Relaxed structures: F-43m ScPtSb(110) on I4/mmm Sr2ZnN2(001)

3 cells of ScPtSb(110) on 6 of Sr2ZnN2(001), with [1-1-2] along [010]; the film is strained by +5.0% and −1.0% in the plane and −1.2% along its normal. The learned potential PET-MAD placed the film on the substrate, for up to three pairs of terminations. DFT then relaxed up to 6 Å on each side of the interface, with the rest of the substrate held and the rest of the film rigid, and the same atoms of each slab alone.

The interface (48 N, 30 Pt, 30 Sb, 30 Sc, 48 Sr and 24 Zn atoms), relaxed in r2SCAN+rVV10:
210
Lattice="7.6824 0 0 0 11.5236 0 0 0 60.48" pbc="T T F"
Sr 0.005 0.002 7.071
Sr 3.846 0.002 7.071
Sr 0.005 3.843 7.071
Sr 3.846 3.843 7.071
Sr 0.005 7.684 7.071
Sr 3.846 7.684 7.071
N 1.924 1.92 7.361
N 5.765 1.92 7.361
N 1.924 5.762 7.361
N 5.765 5.762 7.361
N 1.924 9.603 7.361
N 5.765 9.603 7.361
Zn 1.922 1.922 9.181
Zn 5.764 1.922 9.181
Zn 1.922 5.763 9.181
Zn 5.764 5.763 9.181
Zn 1.922 9.604 9.181
Zn 5.764 9.604 9.181
N 1.92 1.92 11.005
N 5.761 1.92 11.005
N 1.92 5.762 11.005
N 5.761 5.762 11.005
N 1.92 9.603 11.005
N 5.761 9.603 11.005
Sr 3.837 0 11.187
Sr 7.678 0 11.187
Sr 3.837 3.841 11.187
Sr 7.678 3.841 11.187
Sr 3.837 7.682 11.187
Sr 7.678 7.682 11.187
Sr 1.921 1.921 13.531
Sr 5.762 1.921 13.531
Sr 1.921 5.762 13.531
Sr 5.762 5.762 13.531
Sr 1.921 9.603 13.531
Sr 5.762 9.603 13.531
N 0 0 13.727
N 3.841 0 13.727
N 0 3.841 13.727
N 3.841 3.841 13.727
N 0 7.682 13.727
N 3.841 7.682 13.727
Zn 0 0 15.554
Zn 3.841 0 15.554
Zn 0 3.841 15.554
Zn 3.841 3.841 15.554
Zn 0 7.682 15.554
Zn 3.841 7.682 15.554
N 0 0 17.38
N 3.841 0 17.38
N 0 3.841 17.38
N 3.841 3.841 17.38
N 0 7.682 17.38
N 3.841 7.682 17.38
Sr 1.921 1.921 17.576
Sr 5.762 1.921 17.576
Sr 1.921 5.762 17.576
Sr 5.762 5.762 17.576
Sr 1.921 9.603 17.576
Sr 5.762 9.603 17.576
Sr 0 0 19.923
Sr 3.841 0 19.923
Sr 0 3.841 19.923
Sr 3.841 3.841 19.923
Sr 0 7.682 19.923
Sr 3.841 7.682 19.923
N 1.921 1.921 20.119
N 5.762 1.921 20.119
N 1.921 5.762 20.119
N 5.762 5.762 20.119
N 1.921 9.603 20.119
N 5.762 9.603 20.119
Zn 1.921 1.921 21.945
Zn 5.762 1.921 21.945
Zn 1.921 5.762 21.945
Zn 5.762 5.762 21.945
Zn 1.921 9.603 21.945
Zn 5.762 9.603 21.945
N 1.921 1.921 23.772
N 5.762 1.921 23.772
N 1.921 5.762 23.772
N 5.762 5.762 23.772
N 1.921 9.603 23.772
N 5.762 9.603 23.772
Sr 0 0 23.968
Sr 3.841 0 23.968
Sr 0 3.841 23.968
Sr 3.841 3.841 23.968
Sr 0 7.682 23.968
Sr 3.841 7.682 23.968
Sr 1.936 5.757 26.335
Sr 5.743 5.77 26.336
Sr 1.907 9.597 26.328
Sr 5.779 9.583 26.319
N 0 0.01 26.358
Sr 1.919 1.917 26.394
Sr 5.764 1.918 26.385
N 3.852 3.831 26.373
N 0.004 7.681 26.445
N 3.836 7.671 26.421
N 3.843 0.009 26.924
N 7.676 3.822 26.98
Zn 7.678 0.006 28.17
Zn 3.832 3.81 28.189
Zn 3.785 7.716 28.238
Zn 0.072 7.601 28.262
Zn 3.884 11.452 28.739
Zn 7.616 3.881 28.8
N 0.005 0.034 29.945
N 3.736 3.737 29.964
N 3.804 7.744 30.031
N 0.066 7.564 30.064
Sr 5.866 9.453 30.304
Sr 1.889 1.887 30.401
Sr 5.723 1.897 30.444
Sr 5.681 5.917 30.434
Sr 2.064 5.726 30.517
Sr 1.812 9.57 30.48
N 7.529 3.843 30.743
N 3.96 11.435 30.671
Sc 4.184 11.445 32.732
Sc 7.209 3.782 32.8
Pt 4.494 2.753 33.298
Sb 4.276 5.58 33.323
Sb 6.871 9.465 33.322
Pt 6.949 6.61 33.438
Sb 1.863 1.714 33.478
Pt 1.782 10.351 33.508
Sc 1.74 7.624 33.568
Sb 5.716 1.717 35.368
Sc 3.153 3.736 35.474
Sb 0.547 5.5 35.482
Sc 5.669 7.563 35.498
Sb 3.216 9.46 35.52
Sc 0.521 11.44 35.545
Pt 0.532 2.785 35.57
Pt 3.079 6.62 35.6
Pt 5.681 10.485 35.568
Sb 1.842 1.754 37.711
Pt 4.416 2.72 37.673
Sc 6.939 3.727 37.703
Sb 4.405 5.569 37.723
Pt 6.967 6.577 37.702
Sc 1.819 7.584 37.722
Sb 6.959 9.429 37.707
Pt 1.847 10.422 37.719
Sc 4.4 11.446 37.7
Sb 5.696 1.743 39.909
Pt 0.571 2.749 39.911
Sc 3.131 3.725 39.91
Sb 0.575 5.584 39.909
Pt 3.132 6.59 39.911
Sc 5.692 7.567 39.91
Sb 3.135 9.425 39.909
Pt 5.693 10.431 39.911
Sc 0.57 11.408 39.91
Sb 1.855 1.743 42.123
Pt 4.413 2.749 42.124
Sc 6.972 3.725 42.123
Sb 4.416 5.584 42.123
Pt 6.973 6.59 42.124
Sc 1.851 7.567 42.123
Sb 6.976 9.425 42.123
Pt 1.852 10.431 42.124
Sc 4.412 11.408 42.123
Sb 5.696 1.743 44.337
Pt 0.571 2.749 44.338
Sc 3.131 3.725 44.337
Sb 0.575 5.584 44.337
Pt 3.132 6.59 44.338
Sc 5.692 7.567 44.337
Sb 3.135 9.425 44.337
Pt 5.693 10.431 44.338
Sc 0.57 11.408 44.337
Sb 1.855 1.743 46.551
Pt 4.413 2.749 46.552
Sc 6.972 3.725 46.551
Sb 4.416 5.584 46.551
Pt 6.973 6.59 46.552
Sc 1.851 7.567 46.551
Sb 6.976 9.425 46.551
Pt 1.852 10.431 46.552
Sc 4.412 11.408 46.551
Sb 5.696 1.743 48.764
Pt 0.571 2.749 48.765
Sc 3.131 3.725 48.764
Sb 0.575 5.584 48.764
Pt 3.132 6.59 48.765
Sc 5.692 7.567 48.764
Sb 3.135 9.425 48.764
Pt 5.693 10.431 48.765
Sc 0.57 11.408 48.764
Sb 1.859 1.731 50.968
Pt 4.393 2.762 50.972
Sc 6.956 3.75 50.991
Sb 4.42 5.572 50.968
Pt 6.954 6.603 50.972
Sc 1.835 7.591 50.991
Sb 6.981 9.413 50.968
Pt 1.832 10.444 50.972
Sc 4.396 11.432 50.991
Pt 0.488 2.781 52.999
Pt 3.049 6.622 52.999
Pt 5.61 10.463 52.999
Sc 3.038 3.775 53.067
Sc 5.598 7.616 53.067
Sc 0.477 11.458 53.067
Sb 5.588 1.762 53.361
Sb 0.467 5.604 53.361
Sb 3.027 9.445 53.361

The strained slab of F-43m ScPtSb(110) alone (30 Pt, 30 Sb and 30 Sc atoms), relaxed in r2SCAN+rVV10:
90
Lattice="7.6824 0 0 0 11.5236 0 0 0 33.6" pbc="T T F"
Sb 1.711 1.748 6.691
Sb 4.272 5.589 6.691
Sb 6.833 9.43 6.691
Sc 6.845 3.733 6.972
Sc 1.723 7.574 6.972
Sc 4.284 11.416 6.972
Pt 4.328 2.693 7.062
Pt 6.888 6.534 7.062
Pt 1.767 10.375 7.062
Sc 3.113 3.73 9.038
Sc 5.673 7.571 9.038
Sc 0.552 11.412 9.038
Sb 5.7 1.704 9.075
Pt 0.522 2.766 9.086
Sb 0.578 5.545 9.075
Pt 3.083 6.607 9.086
Sb 3.139 9.386 9.075
Pt 5.644 10.448 9.086
Sb 1.839 1.727 11.261
Pt 4.405 2.719 11.272
Sc 6.949 3.717 11.279
Sb 4.399 5.568 11.261
Pt 6.965 6.56 11.272
Sc 1.828 7.558 11.279
Sb 6.96 9.409 11.261
Pt 1.844 10.401 11.272
Sc 4.389 11.399 11.279
Sb 5.691 1.722 13.474
Pt 0.567 2.728 13.475
Sc 3.126 3.704 13.474
Sb 0.57 5.563 13.474
Pt 3.127 6.569 13.475
Sc 5.687 7.546 13.474
Sb 3.13 9.404 13.474
Pt 5.688 10.41 13.475
Sc 0.566 11.387 13.474
Sb 1.85 1.722 15.688
Pt 4.408 2.728 15.689
Sc 6.968 3.704 15.688
Sb 4.411 5.563 15.688
Pt 6.969 6.569 15.689
Sc 1.846 7.546 15.688
Sb 6.972 9.404 15.688
Pt 1.847 10.41 15.689
Sc 4.407 11.387 15.688
Sb 5.691 1.722 17.901
Pt 0.567 2.728 17.902
Sc 3.126 3.704 17.901
Sb 0.57 5.563 17.901
Pt 3.127 6.569 17.902
Sc 5.687 7.546 17.901
Sb 3.13 9.404 17.901
Pt 5.688 10.41 17.902
Sc 0.566 11.387 17.901
Sb 1.85 1.722 20.115
Pt 4.408 2.728 20.116
Sc 6.968 3.704 20.115
Sb 4.411 5.563 20.115
Pt 6.969 6.569 20.116
Sc 1.846 7.546 20.115
Sb 6.972 9.404 20.115
Pt 1.847 10.41 20.116
Sc 4.407 11.387 20.115
Sb 5.691 1.722 22.329
Pt 0.567 2.728 22.33
Sc 3.126 3.704 22.329
Sb 0.57 5.563 22.329
Pt 3.127 6.569 22.33
Sc 5.687 7.546 22.329
Sb 3.13 9.404 22.329
Pt 5.688 10.41 22.33
Sc 0.566 11.387 22.329
Sb 1.854 1.71 24.532
Pt 4.388 2.741 24.537
Sb 4.415 5.551 24.532
Pt 6.949 6.582 24.537
Sb 6.976 9.393 24.532
Pt 1.827 10.423 24.537
Sc 6.952 3.729 24.555
Sc 1.83 7.57 24.555
Sc 4.391 11.411 24.555
Pt 0.483 2.76 26.564
Sc 3.033 3.754 26.631
Pt 3.044 6.601 26.564
Sc 5.593 7.595 26.631
Pt 5.605 10.442 26.564
Sc 0.472 11.437 26.631
Sb 5.583 1.742 26.925
Sb 0.462 5.583 26.925
Sb 3.023 9.424 26.925
